Relaxed structures from a DFT study of gaseous Mo(OH)2; name: dihydroxomolybdenum

They can include metastable forms and fragments. An ion may have rearranged or come apart. Learned potentials proposed many of the starting structures.

The neutral form of Mo(OH)2 (2 H, 1 Mo and 2 O atoms, quintet), relaxed in ωB97X-D3(BJ):
5
pbc="F F F"
Mo -0.092 0.443 -0.566
O -1.446 -0.903 -0.602
H -1.285 -1.849 -0.643
O 0.992 1.319 0.739
H 1.831 0.989 1.072

The cation of Mo(OH)2 (2 H, 1 Mo and 2 O atoms, charge +1, quartet), relaxed in ωB97X-D3(BJ):
5
pbc="F F F"
Mo 0.012 0.257 -0.472
O -1.209 -1.028 -0.75
H -1.773 -1.788 -0.555
O 1.216 1.161 0.505
H 1.754 1.398 1.272

The anion of Mo(OH)2 (2 H, 1 Mo and 2 O atoms, charge -1, quartet), relaxed in ωB97X-D3(BJ):
5
pbc="F F F"
Mo -0.055 0.293 -0.448
O -1.557 -0.951 -0.623
H -1.294 -1.875 -0.556
O 1.053 1.478 0.648
H 1.853 1.055 0.978
